Relaxed structures from a DFT study of a free-standing (100) film of 6 cation layers cut from monoclinic (P21/c) HfO2; at +1.5% biaxial strain, bare

They can include metastable forms, forms that only their symmetry keeps from distorting, and reference structures, such as a clean host or a free molecule. Many lattices were held, and may come from another functional. Learned potentials proposed many of the starting structures, and made any amorphous part.

A bulk crystal (HfO2), relaxed in r2SCAN+rVV10 with the lattice of the film's plane held:
{"group": "P2_1/c", "cell": {"a": 5.03, "b": 5.261, "c": 5.328, "beta": 99.32}, "sites": [["Hf", "4e", 0.2778, 0.0436, 0.2091], ["O", "4e", 0.0726, 0.162, 0.8418], ["O", "4e", 0.4455, 0.7406, 0.9783]]}

A film (12 Hf and 24 O atoms), relaxed in r2SCAN+rVV10:
36
Lattice="5.2606 0 0 0 5.3277 0 0 0 28.1" pbc="T T F"
O 0.977 1.355 7.016
O 1.664 4.018 7.016
Hf 2.254 0.29 8.036
Hf 0.387 2.953 8.037
O 3.88 1.583 8.759
O 4.021 4.247 8.759
O 1.362 1.767 9.462
O 1.279 4.431 9.462
Hf 4.994 0.378 10.189
Hf 2.908 3.042 10.188
O 4.414 2.159 11.205
O 3.489 4.822 11.205
O 0.842 0.358 11.939
O 1.799 3.022 11.938
Hf 0.252 2.149 12.95
Hf 2.39 4.813 12.95
O 3.899 0.78 13.774
O 4.004 3.444 13.774
O 1.374 0.93 14.326
O 1.268 3.593 14.326
Hf 2.882 2.225 15.15
Hf 5.021 4.889 15.15
O 4.43 1.352 16.161
O 3.474 4.016 16.162
O 1.783 2.217 16.894
O 0.859 4.88 16.895
Hf 0.278 1.332 17.911
Hf 2.365 3.996 17.912
O 3.993 2.606 18.638
O 3.911 5.27 18.638
O 1.392 0.126 19.341
O 1.251 2.79 19.341
Hf 3.018 1.42 20.064
Hf 4.886 4.084 20.064
O 4.296 0.356 21.084
O 3.608 3.02 21.084
